Relaxed structures from a DFT study of an O vacancy in amorphous In-Ga-Zn oxide (In:Ga:Zn = 1:2:1)

They can include metastable forms and reference structures, such as a clean host or a free molecule. Learned potentials proposed many of the starting structures, and made any amorphous part.

A periodic cell (Ga36In18O98Zn18, charge +2), relaxed in r2SCAN:
170
Lattice="12.9681 0 0 0 12.9681 0 0 0 12.9681" pbc="T T T"
In 8.588 12.864 0.031
Ga 5.87 10.711 0.076
Ga 1.2 6.362 0.258
O 2.614 7.682 0.322
Ga 11.411 8.458 0.255
Zn 3.415 3.991 0.423
O 5.144 4.981 0.373
O 12.78 4.977 0.408
O 11.654 10.309 0.551
O 2.228 12.893 0.613
Ga 1.74 1.775 0.654
O 6.889 9.287 0.712
In 11.226 1.512 0.909
O 9.665 8.287 0.862
Ga 8.661 9.9 0.853
O 3.672 2.126 0.997
O 12.955 7.715 0.984
O 7.679 3.635 1.127
Ga 9.089 6.534 1.148
O 7.299 11.77 1.119
O 4.789 11.917 1.056
O 2.299 5.287 1.359
O 1.734 10.346 1.536
O 9.258 1.13 1.614
O 7.331 6.555 1.62
Ga 6.466 4.957 1.668
Zn 3.491 6.707 1.77
Ga 0.031 4.132 2.03
Ga 0.812 8.908 2.149
O 12.092 12.824 2.082
O 1.079 2.584 2.178
O 11.365 3.196 2.159
Zn 6.392 8.164 2.237
Ga 8.018 2.254 2.341
O 10.276 5.876 2.334
In 3.043 11.711 2.343
Ga 6.134 12.579 2.325
O 6.398 1.434 2.383
O 9.498 10.72 2.367
Ga 11.336 11.109 2.406
Zn 4.544 1.988 2.719
O 4.624 7.684 2.877
O 12.318 9.633 3.079
O 4.274 0.118 3.334
O 1.83 7.867 3.298
O 6.136 4.664 3.427
Ga 10.63 3.025 3.839
O 8.772 3.075 3.805
O 3.636 3.251 3.818
O 0.521 4.714 3.762
O 7.329 8.758 3.836
Ga 12.398 0.318 3.876
O 6.676 11.732 3.87
Ga 3.467 8.577 3.983
O 3.591 10.448 4.018
Ga 10.554 6.159 4.063
In 1.676 2.924 4.194
In 8.385 10.588 4.176
Zn 0.73 6.614 4.282
O 11.457 11.737 4.407
O 1.148 0.847 4.528
O 11.345 1.578 4.645
Ga 4.809 4.304 4.687
O 11.845 7.317 4.662
Ga 11.626 9.22 4.736
O 10.983 4.513 4.896
In 5.043 12.164 5.046
In 7.716 4.353 5.07
O 9.039 6.399 5.15
Ga 7.565 7.612 5.195
O 9.855 9.354 5.17
O 6.018 3.198 5.568
O 6.646 6.112 5.79
O 3.266 8.306 5.804
Zn 10.415 12.647 5.829
Ga 1.869 0.201 6.094
O 4.014 5.24 6.081
Zn 3.002 10.2 6.078
O 1.489 11.359 6.072
In 12.619 4.488 6.214
O 8.675 11.427 6.214
O 1.479 3.413 6.302
O 0.848 6.331 6.255
O 12.629 9.35 6.301
O 3.644 0.124 6.399
O 6.073 0.376 6.651
O 9.38 1.111 6.677
Zn 2.743 6.681 6.689
O 4.881 10.671 6.695
O 7.61 8.628 6.752
O 8.824 4.09 6.912
Ga 9.171 9.665 6.94
Ga 0.021 10.972 7.089
Ga 5.454 5.814 7.164
Ga 10.001 2.651 7.325
In 9.432 6.19 7.258
In 12.4 7.537 7.278
O 11.507 11.954 7.345
In 5.532 2.404 7.373
O 11.847 2.84 7.371
Zn 5.86 9.162 7.442
In 7.937 12.953 7.648
O 11.472 5.625 7.662
O 10.287 8.106 7.693
O 1.15 0.625 7.776
Ga 2.416 3.846 7.848
Ga 4.903 12.249 7.761
O 5.143 7.381 8.036
O 5.974 4.439 8.21
O 3.694 2.583 8.332
O 2.596 5.618 8.412
Ga 0.069 1.985 8.496
O 9.175 10.276 8.719
O 7.031 1.915 8.791
O 0.9 10.937 8.786
O 6.425 12.098 8.939
Zn 10.545 11.742 8.953
In 7.759 3.941 9.086
O 3.688 11.903 9.113
Ga 1.946 12.457 9.084
O 9.73 3.02 9.186
O 1.242 3.241 9.268
Zn 10.801 4.683 9.329
O 8.998 5.729 9.292
O 12.78 8.209 9.26
O 5.92 9.473 9.5
O 9.112 12.881 9.558
Ga 5.378 7.749 9.848
In 10.357 8.619 9.798
O 12.049 1.247 9.89
Ga 0.258 9.867 10.147
Ga 2.911 5.943 10.2
In 7.762 10.363 10.291
O 11.394 10.427 10.318
In 3.207 2.396 10.405
Zn 4.783 10.908 10.355
O 1.864 0.639 10.504
In 6.56 0.676 10.459
O 3.623 7.634 10.485
In 10.021 1.494 10.614
Zn 12.72 6.749 10.595
O 11.997 4.903 10.733
O 8.538 8.462 10.719
O 4.006 4.549 10.777
O 6.307 6.596 10.898
Zn 8.3 6.596 11.034
O 7.148 4.012 11.148
O 4.708 1.181 11.228
Ga 0.176 0.671 11.272
Zn 0.643 3.986 11.296
O 1.412 5.992 11.316
Ga 5.626 5.014 11.53
O 11.383 7.793 11.522
O 1.5 9.697 11.465
O 6.48 11.595 11.469
O 12.926 11.885 11.654
O 8.009 1.489 11.761
Ga 3.03 8.755 11.904
O 4.383 9.989 12.029
Ga 11.127 11.305 12.023
O 2.122 3.054 12.121
O 9.187 10.858 12.249
O 10.595 0.147 12.251
O 10.179 2.973 12.253
Ga 8.381 3.444 12.409
Zn 11.031 4.789 12.482
O 9.19 5.551 12.505
O 0.01 1.743 12.738
Zn 4.094 0.482 12.896
Zn 1.238 11.223 12.878

A periodic cell (Ga36In18O98Zn18, charge +2), relaxed in HSE06:
170
Lattice="12.9681 0 0 0 12.9681 0 0 0 12.9681" pbc="T T T"
In 8.596 12.872 0.023
Ga 5.881 10.718 0.077
Ga 1.201 6.396 0.256
O 2.622 7.685 0.287
Ga 11.407 8.48 0.284
Zn 3.408 3.993 0.432
O 5.149 4.952 0.352
O 12.792 5.016 0.383
Ga 1.744 1.767 0.648
O 11.632 10.328 0.6
O 2.246 12.896 0.616
O 6.9 9.318 0.751
In 11.229 1.533 0.884
O 9.661 8.298 0.884
Ga 8.672 9.92 0.886
O 3.674 2.129 1.012
O 12.955 7.755 1.021
O 7.665 3.616 1.11
Ga 9.054 6.549 1.132
O 7.306 11.803 1.113
O 4.804 11.918 1.057
O 2.293 5.307 1.349
O 9.265 1.152 1.585
O 7.296 6.549 1.6
O 1.74 10.363 1.555
Ga 6.457 4.94 1.657
Zn 3.472 6.745 1.76
O 11.347 3.285 2.033
Ga 0.068 4.144 1.988
O 12.066 12.886 2.091
O 1.072 2.58 2.158
Ga 0.783 8.962 2.192
Ga 8.027 2.255 2.339
Zn 6.388 8.162 2.253
In 3.066 11.705 2.345
Ga 6.149 12.581 2.338
O 6.414 1.433 2.43
O 10.184 5.88 2.356
O 9.489 10.729 2.413
Ga 11.312 11.185 2.459
Zn 4.531 1.972 2.742
O 4.609 7.7 2.879
O 12.34 9.752 3.152
O 4.303 0.09 3.333
O 1.814 7.893 3.299
O 6.114 4.622 3.411
Ga 10.672 3.173 3.743
O 0.529 4.705 3.725
O 8.809 3.089 3.786
Ga 12.396 0.435 3.874
O 3.592 3.202 3.863
O 7.348 8.738 3.853
O 6.681 11.716 3.879
Ga 3.451 8.582 3.986
O 3.588 10.448 4.023
Ga 10.521 6.225 4.054
In 1.613 2.89 4.198
In 8.369 10.565 4.208
Zn 0.722 6.595 4.255
O 11.395 11.922 4.399
O 1.207 0.792 4.503
O 11.704 1.947 4.56
O 11.857 7.347 4.566
Ga 4.785 4.273 4.675
Ga 11.642 9.191 4.757
O 10.979 4.606 4.875
In 7.699 4.305 5.068
In 5.055 12.157 5.051
O 9.065 6.461 5.199
Ga 7.563 7.596 5.215
O 9.892 9.421 5.213
O 6.001 3.184 5.568
O 6.668 6.077 5.769
O 3.253 8.292 5.799
Zn 10.36 12.499 5.915
Ga 1.868 0.159 6.088
O 4.027 5.252 6.053
Zn 3.02 10.187 6.086
O 1.486 11.323 6.109
In 12.59 4.459 6.188
O 0.808 6.322 6.238
O 1.454 3.424 6.3
O 12.633 9.308 6.326
O 8.627 11.397 6.265
O 3.64 0.079 6.396
O 9.401 1.075 6.642
O 6.06 0.384 6.65
Zn 2.716 6.651 6.657
O 4.896 10.667 6.693
O 7.612 8.622 6.755
O 8.839 4.064 6.876
Ga 9.169 9.638 6.981
Ga 5.463 5.8 7.138
Ga 0.033 10.921 7.126
Ga 9.998 2.621 7.301
In 9.455 6.161 7.259
In 12.41 7.513 7.321
In 5.519 2.406 7.376
O 11.835 2.843 7.398
Zn 5.869 9.159 7.449
O 11.495 11.855 7.383
In 7.915 0.006 7.65
O 11.478 5.61 7.658
O 10.292 8.085 7.729
O 1.142 0.604 7.764
Ga 4.889 12.245 7.755
Ga 2.387 3.831 7.852
O 5.169 7.361 8.021
O 5.994 4.427 8.18
O 3.687 2.588 8.329
O 2.58 5.604 8.401
Ga 0.068 1.966 8.493
O 7.018 1.909 8.781
O 9.167 10.244 8.764
O 0.897 10.924 8.816
O 6.395 12.119 8.939
Zn 10.531 11.714 8.998
In 7.759 3.922 9.072
O 3.677 11.88 9.104
Ga 1.945 12.446 9.078
O 9.713 2.993 9.158
O 1.236 3.217 9.27
Zn 10.812 4.636 9.312
O 8.992 5.691 9.266
O 12.777 8.203 9.281
O 5.939 9.447 9.503
O 9.113 12.902 9.519
Ga 5.378 7.725 9.828
In 10.373 8.615 9.826
O 12.044 1.227 9.884
Ga 2.905 5.939 10.183
Ga 0.255 9.858 10.174
In 7.765 10.3 10.329
Zn 4.808 10.901 10.337
In 6.548 0.667 10.449
In 3.199 2.385 10.399
O 11.397 10.42 10.357
O 1.854 0.634 10.487
O 3.625 7.63 10.462
In 10.018 1.486 10.594
Zn 12.706 6.738 10.62
O 4.003 4.547 10.75
O 11.983 4.896 10.733
O 8.565 8.43 10.744
O 6.297 6.577 10.884
Zn 8.291 6.559 11.01
O 7.149 4.005 11.13
O 4.704 1.175 11.216
Ga 0.173 0.661 11.264
Zn 0.647 4.001 11.317
O 1.417 5.997 11.309
Ga 5.618 4.996 11.514
O 1.518 9.706 11.466
O 6.507 11.568 11.459
O 11.406 7.822 11.551
O 7.994 1.467 11.743
O 12.925 11.885 11.681
Ga 3.048 8.759 11.88
O 4.402 9.987 12.02
O 2.134 3.044 12.117
Ga 11.135 11.309 12.059
O 10.59 0.152 12.238
O 10.153 2.966 12.208
O 9.195 10.862 12.278
Ga 8.361 3.415 12.394
Zn 11.016 4.776 12.488
O 9.184 5.558 12.508
O 0.015 1.741 12.72
Zn 4.109 0.499 12.909
Zn 1.269 11.231 12.88

A periodic cell (Ga36In18O98Zn18, charge +2), relaxed in r2SCAN:
170
Lattice="12.9681 0 0 0 12.9681 0 0 0 12.9681" pbc="T T T"
In 8.524 12.754 0.043
Ga 11.372 8.377 0.067
O 12.917 1.476 0.158
Ga 1.211 6.359 0.22
O 2.705 7.65 0.234
O 11.5 10.252 0.297
Ga 5.536 10.641 0.299
O 12.717 5.054 0.448
O 5.216 5.182 0.481
O 6.623 12.186 0.505
Zn 2.589 3.555 0.676
O 9.641 8.187 0.749
Ga 8.554 9.688 0.696
O 12.953 7.767 0.802
O 6.73 9.378 0.915
In 11.051 1.433 1.005
O 3.344 1.829 1.204
O 7.712 3.641 1.185
Ga 9.158 6.427 1.21
O 4.369 11.774 1.205
Ga 1.456 1.15 1.28
O 2.296 5.296 1.286
Zn 3.845 6.442 1.301
O 1.72 10.265 1.383
O 9.061 1.031 1.62
Ga 6.523 4.968 1.754
O 7.444 6.555 1.797
Ga 0.732 8.92 2.047
Ga 11.144 10.957 2.03
Ga 12.794 4.18 2.053
O 9.277 10.698 2.146
O 1.097 2.801 2.185
O 11.251 3.142 2.217
Ga 5.843 12.661 2.204
O 11.597 12.681 2.22
O 6.23 1.498 2.37
Ga 7.898 2.212 2.384
O 10.421 5.889 2.367
Zn 6.338 8.088 2.357
O 1.252 12.863 2.621
In 2.827 11.558 2.653
Zn 4.376 1.933 2.842
O 4.577 7.446 2.771
O 12.124 9.628 2.902
O 1.641 7.939 3.303
O 4.312 0.025 3.487
O 6.212 4.587 3.499
O 6.751 11.816 3.615
O 0.355 4.819 3.749
Ga 12.729 0.133 3.772
O 3.607 3.361 3.799
Ga 3.399 8.34 3.837
O 8.741 2.935 3.864
Ga 10.606 2.888 3.919
O 7.25 8.762 3.928
O 3.624 10.186 3.952
Ga 10.577 6.094 4.129
In 8.335 10.591 4.113
In 1.628 3.128 4.215
Zn 0.633 6.664 4.292
O 11.39 1.356 4.47
Ga 4.849 4.256 4.733
O 11.749 7.383 4.744
Ga 11.664 9.356 4.678
O 1.079 1.208 4.822
O 12.162 11.708 4.891
O 10.931 4.409 4.967
In 7.729 4.254 5.126
O 9.011 6.355 5.137
O 9.898 9.587 5.119
In 5.383 12.239 5.1
Ga 7.51 7.522 5.196
O 6.017 3.051 5.588
O 3.314 8.178 5.701
O 6.608 6.022 5.792
Zn 10.888 0.126 5.89
Zn 3.04 10.087 5.892
Ga 2.015 0.395 6.104
O 1.789 11.509 6.09
O 4.008 5.134 6.152
O 12.746 9.41 6.181
O 8.285 11.321 6.228
O 3.829 0.408 6.344
O 1.494 3.595 6.29
In 12.579 4.49 6.312
O 0.812 6.351 6.254
O 9.387 1.188 6.628
O 4.897 10.695 6.608
Ga 0.031 11.189 6.645
Zn 2.712 6.665 6.669
O 7.654 8.481 6.786
Ga 9.099 9.7 6.881
O 8.793 4.111 6.989
O 6.157 0.159 7.067
In 12.357 7.613 7.143
Ga 5.43 5.784 7.198
In 9.359 6.252 7.263
In 5.54 2.375 7.439
Ga 9.975 2.689 7.426
O 11.832 2.793 7.434
Zn 5.894 9.159 7.374
O 11.601 12.125 7.402
O 11.403 5.681 7.648
O 10.273 8.17 7.598
Ga 4.596 12.257 7.634
O 1.16 0.683 7.741
In 8.142 12.9 7.712
Ga 2.491 3.945 7.787
O 5.209 7.388 8.011
O 5.986 4.419 8.237
O 3.708 2.64 8.333
O 2.684 5.697 8.411
Ga 0.128 2.002 8.594
O 0.882 10.933 8.58
O 9.176 10.341 8.66
O 7.076 1.922 8.825
Zn 10.659 11.696 8.93
Ga 1.829 12.432 9.025
O 1.243 3.403 9.134
O 3.637 11.871 9.078
In 7.753 3.984 9.158
O 12.749 8.201 9.156
O 9.721 3.051 9.275
Zn 10.767 4.741 9.303
O 8.976 5.774 9.306
O 5.979 9.473 9.43
O 9.311 12.963 9.483
In 10.371 8.597 9.695
Ga 5.467 7.732 9.813
Ga 0.319 9.858 9.925
O 12.284 1.505 10.196
Ga 2.95 5.972 10.206
Zn 4.835 10.927 10.246
O 6.508 11.977 10.193
O 1.963 0.757 10.272
In 7.812 10.33 10.289
O 11.426 10.382 10.266
In 3.225 2.502 10.395
O 3.708 7.653 10.436
Zn 12.752 6.761 10.49
In 6.561 1.038 10.629
In 10.206 1.515 10.677
O 11.973 4.943 10.686
O 8.567 8.432 10.661
O 4.035 4.592 10.801
O 6.347 6.584 10.919
Zn 0.621 4.001 11.012
Zn 8.341 6.588 11.08
O 7.1 3.949 11.226
O 1.411 6.034 11.263
O 1.548 9.649 11.277
O 4.712 1.377 11.365
O 11.296 7.669 11.382
O 0.1 11.951 11.426
Ga 0.628 0.799 11.549
Ga 5.613 5.033 11.636
O 8.153 1.523 11.816
Ga 3.053 8.734 11.817
Ga 11.377 11.423 11.842
O 1.874 2.94 11.92
O 4.452 10.017 11.913
O 8.776 10.794 12.185
O 10.511 0.016 12.262
O 10.241 2.952 12.348
Zn 11.077 4.76 12.439
Ga 8.425 3.433 12.465
O 9.184 5.488 12.534
Zn 1.377 11.113 12.676
Zn 3.902 0.479 12.836
O 2.062 12.919 12.859

A periodic cell (Ga36In18O98Zn18, charge +2), relaxed in HSE06:
170
Lattice="12.9681 0 0 0 12.9681 0 0 0 12.9681" pbc="T T T"
In 8.51 12.764 0.022
O 12.916 1.473 0.149
Ga 11.365 8.386 0.073
Ga 1.21 6.366 0.219
O 2.702 7.649 0.213
O 11.478 10.259 0.313
Ga 5.543 10.638 0.308
O 12.716 5.06 0.451
O 5.225 5.184 0.478
O 6.65 12.16 0.557
Zn 2.595 3.559 0.67
Ga 8.555 9.701 0.718
O 12.948 7.779 0.801
O 9.636 8.192 0.751
O 6.734 9.378 0.928
In 11.054 1.424 0.994
O 3.352 1.831 1.2
O 7.691 3.621 1.174
Ga 9.147 6.436 1.208
O 4.382 11.779 1.207
Ga 1.462 1.151 1.266
O 2.295 5.302 1.275
Zn 3.842 6.449 1.289
O 1.702 10.27 1.395
O 9.065 1.036 1.592
Ga 6.523 4.958 1.755
O 7.436 6.542 1.796
Ga 12.812 4.168 2.04
Ga 11.14 10.964 2.049
Ga 0.72 8.924 2.055
O 1.11 2.796 2.178
O 11.263 3.135 2.198
O 9.282 10.681 2.182
Ga 5.861 12.642 2.232
O 11.605 12.686 2.216
O 6.249 1.476 2.408
Ga 7.906 2.205 2.379
O 10.391 5.888 2.374
Zn 6.337 8.079 2.366
In 2.833 11.557 2.638
O 1.273 12.875 2.617
Zn 4.376 1.909 2.841
O 4.565 7.454 2.764
O 12.121 9.637 2.92
O 1.626 7.926 3.293
O 4.327 0.001 3.495
O 6.214 4.579 3.503
O 0.373 4.805 3.732
O 6.757 11.809 3.658
Ga 12.747 0.152 3.761
O 3.612 3.33 3.821
Ga 3.378 8.332 3.829
Ga 10.618 2.9 3.901
O 8.751 2.95 3.85
O 7.271 8.741 3.93
O 3.578 10.173 3.933
Ga 10.572 6.082 4.127
In 8.326 10.57 4.13
In 1.633 3.133 4.212
Zn 0.627 6.647 4.291
O 11.417 1.383 4.456
Ga 4.85 4.248 4.728
O 11.746 7.369 4.726
Ga 11.642 9.301 4.675
O 1.107 1.22 4.815
O 12.187 11.752 4.894
O 10.957 4.409 4.957
In 7.722 4.231 5.133
O 9.896 9.596 5.135
In 5.398 12.276 5.12
O 9.039 6.367 5.164
Ga 7.537 7.517 5.207
O 6.013 3.05 5.605
O 3.289 8.175 5.688
O 6.649 6.012 5.799
Zn 10.92 0.15 5.88
Zn 3.043 10.091 5.873
Ga 2.013 0.39 6.103
O 4.036 5.165 6.122
O 1.788 11.51 6.119
O 12.71 9.41 6.182
O 8.292 11.318 6.239
O 3.827 0.408 6.344
O 1.494 3.628 6.285
In 12.577 4.492 6.325
O 0.79 6.362 6.261
O 9.397 1.196 6.609
O 4.896 10.71 6.595
Ga 0.02 11.192 6.622
Zn 2.706 6.649 6.657
O 7.648 8.501 6.777
Ga 9.098 9.697 6.895
O 8.805 4.107 6.973
O 6.153 0.161 7.084
Ga 5.447 5.79 7.181
In 12.361 7.622 7.165
In 9.384 6.234 7.265
Ga 9.975 2.689 7.421
O 11.829 2.796 7.438
Zn 5.893 9.166 7.375
O 11.606 12.129 7.398
In 5.529 2.402 7.456
O 10.273 8.156 7.616
Ga 4.583 12.256 7.625
O 1.169 0.696 7.74
O 11.413 5.68 7.655
In 8.153 12.908 7.667
Ga 2.459 3.933 7.81
O 5.218 7.385 8.003
O 6.002 4.428 8.223
O 3.703 2.655 8.349
O 2.682 5.683 8.411
Ga 0.113 1.987 8.6
O 0.879 10.945 8.595
O 9.181 10.329 8.674
O 7.05 1.937 8.83
Zn 10.654 11.701 8.921
Ga 1.832 12.437 9.016
O 1.214 3.394 9.136
O 3.645 11.886 9.083
In 7.751 3.981 9.158
O 12.752 8.213 9.161
O 9.711 3.043 9.265
Zn 10.764 4.731 9.309
O 8.969 5.757 9.29
O 9.296 0.012 9.439
O 5.982 9.471 9.431
In 10.375 8.616 9.7
Ga 5.465 7.731 9.802
Ga 0.319 9.869 9.931
O 12.258 1.472 10.184
Ga 2.953 5.971 10.203
O 1.94 0.762 10.266
In 7.814 10.316 10.298
O 11.425 10.395 10.268
Zn 4.835 10.922 10.253
O 6.514 11.952 10.285
In 3.222 2.49 10.405
O 3.71 7.652 10.426
Zn 12.745 6.771 10.502
In 6.553 1.021 10.608
In 10.187 1.508 10.664
O 11.964 4.951 10.693
O 8.576 8.431 10.651
O 4.04 4.597 10.797
O 6.34 6.589 10.913
Zn 0.629 4.023 11.009
Zn 8.336 6.586 11.068
O 7.11 3.968 11.221
O 4.713 1.366 11.346
O 1.413 6.04 11.256
O 1.562 9.657 11.268
O 11.301 7.703 11.381
Ga 0.609 0.779 11.543
O 0.088 11.939 11.45
Ga 5.613 5.039 11.634
O 8.133 1.515 11.796
Ga 3.058 8.733 11.805
O 1.887 2.959 11.912
O 4.456 10.013 11.925
Ga 11.365 11.419 11.854
O 10.494 0.015 12.245
O 8.767 10.794 12.199
O 10.22 2.943 12.329
Zn 11.07 4.748 12.445
Ga 8.415 3.429 12.459
O 9.181 5.493 12.54
Zn 1.385 11.112 12.68
Zn 3.905 0.485 12.838
O 2.064 12.925 12.849

A periodic cell (Ga36In18O98Zn18, charge +2), relaxed in r2SCAN:
170
Lattice="12.9681 0 0 0 12.9681 0 0 0 12.9681" pbc="T T T"
Ga 11.396 8.377 0.076
In 8.548 12.755 0.052
O 12.941 1.477 0.168
Ga 1.236 6.36 0.229
O 2.729 7.651 0.243
O 11.524 10.252 0.306
Ga 5.56 10.642 0.308
O 12.741 5.054 0.457
O 5.24 5.183 0.491
O 6.648 12.186 0.514
Zn 2.613 3.555 0.685
Ga 8.578 9.689 0.706
O 0.009 7.767 0.812
O 9.665 8.187 0.759
O 6.754 9.378 0.925
In 11.075 1.433 1.014
O 3.368 1.829 1.213
O 7.736 3.641 1.195
Ga 9.182 6.427 1.22
O 4.394 11.775 1.214
Ga 1.48 1.15 1.289
O 2.321 5.297 1.295
Zn 3.869 6.442 1.311
O 1.745 10.265 1.393
O 9.085 1.032 1.63
Ga 6.547 4.968 1.763
O 7.468 6.555 1.807
Ga 11.168 10.957 2.039
Ga 12.819 4.18 2.062
Ga 0.756 8.921 2.057
O 1.121 2.801 2.195
O 11.275 3.142 2.227
O 9.301 10.698 2.156
Ga 5.867 12.661 2.213
O 11.621 12.681 2.23
O 6.254 1.498 2.379
Ga 7.922 2.212 2.393
O 10.446 5.889 2.377
Zn 6.362 8.088 2.366
O 1.277 12.863 2.63
In 2.852 11.559 2.662
O 4.601 7.446 2.78
Zn 4.4 1.933 2.851
O 12.149 9.628 2.912
O 1.665 7.939 3.313
O 4.337 0.025 3.496
O 6.236 4.587 3.508
O 6.776 11.817 3.625
Ga 12.753 0.133 3.781
O 3.631 3.361 3.809
O 0.379 4.82 3.758
Ga 3.423 8.34 3.846
O 8.765 2.936 3.873
Ga 10.63 2.889 3.928
O 7.274 8.763 3.938
O 3.648 10.186 3.961
Ga 10.602 6.094 4.139
In 8.36 10.591 4.122
In 1.652 3.128 4.224
Zn 0.657 6.664 4.302
O 11.415 1.357 4.48
Ga 4.873 4.257 4.742
Ga 11.688 9.356 4.687
O 1.103 1.209 4.831
O 11.773 7.384 4.753
O 12.187 11.708 4.901
O 10.955 4.409 4.977
In 7.754 4.255 5.135
O 9.035 6.356 5.146
O 9.922 9.588 5.129
In 5.407 12.239 5.11
Ga 7.534 7.522 5.205
O 6.042 3.051 5.598
O 3.338 8.178 5.71
O 6.632 6.022 5.802
Zn 10.912 0.127 5.899
Zn 3.064 10.088 5.901
Ga 2.039 0.395 6.113
O 1.813 11.509 6.099
O 4.032 5.134 6.161
O 12.771 9.41 6.191
O 8.31 11.322 6.237
O 1.518 3.595 6.299
In 12.603 4.49 6.322
O 0.836 6.352 6.264
O 3.853 0.409 6.353
O 9.411 1.188 6.638
O 4.921 10.696 6.618
Zn 2.737 6.665 6.678
Ga 0.055 11.19 6.655
O 7.678 8.482 6.795
Ga 9.123 9.701 6.891
O 8.817 4.111 6.998
O 6.181 0.159 7.076
Ga 5.454 5.785 7.208
In 12.381 7.613 7.153
In 9.383 6.253 7.272
In 5.565 2.375 7.448
Ga 9.999 2.689 7.435
O 11.857 2.794 7.443
Zn 5.918 9.159 7.384
O 11.626 12.125 7.411
O 10.297 8.171 7.607
Ga 4.62 12.258 7.643
O 11.427 5.682 7.657
In 8.166 12.9 7.721
O 1.184 0.683 7.751
Ga 2.515 3.945 7.797
O 5.233 7.388 8.02
O 6.01 4.419 8.246
O 3.733 2.641 8.343
O 2.708 5.698 8.42
Ga 0.153 2.003 8.603
O 0.906 10.934 8.59
O 9.2 10.341 8.67
O 7.101 1.923 8.834
Zn 10.683 11.696 8.94
Ga 1.854 12.432 9.035
O 1.268 3.403 9.143
O 3.661 11.871 9.088
In 7.777 3.984 9.167
O 12.773 8.202 9.165
O 9.745 3.051 9.284
Zn 10.791 4.742 9.313
O 9.001 5.774 9.315
O 6.003 9.473 9.439
O 9.335 12.963 9.492
In 10.396 8.598 9.704
Ga 5.491 7.733 9.823
Ga 0.343 9.858 9.934
O 12.308 1.506 10.205
Ga 2.974 5.973 10.216
O 6.532 11.978 10.203
O 1.987 0.757 10.281
In 7.836 10.331 10.299
O 11.45 10.382 10.275
Zn 4.859 10.927 10.256
In 3.249 2.503 10.405
O 3.732 7.654 10.446
Zn 12.776 6.761 10.5
In 6.585 1.038 10.639
In 10.23 1.516 10.686
O 11.997 4.944 10.696
O 8.591 8.433 10.67
O 4.059 4.593 10.81
O 6.371 6.585 10.928
Zn 0.645 4.002 11.021
Zn 8.365 6.589 11.09
O 7.125 3.949 11.236
O 1.436 6.034 11.272
O 1.573 9.649 11.286
O 4.736 1.378 11.375
O 11.32 7.669 11.391
O 0.125 11.952 11.435
Ga 0.653 0.8 11.559
Ga 5.637 5.034 11.646
O 8.177 1.524 11.826
Ga 3.078 8.734 11.827
O 1.898 2.941 11.93
O 4.476 10.018 11.922
Ga 11.401 11.424 11.851
O 8.8 10.794 12.194
O 10.535 0.016 12.272
O 10.265 2.952 12.358
Zn 11.101 4.761 12.449
Ga 8.449 3.434 12.474
O 9.208 5.488 12.544
Zn 1.401 11.114 12.686
Zn 3.926 0.48 12.846
O 2.087 12.92 12.868
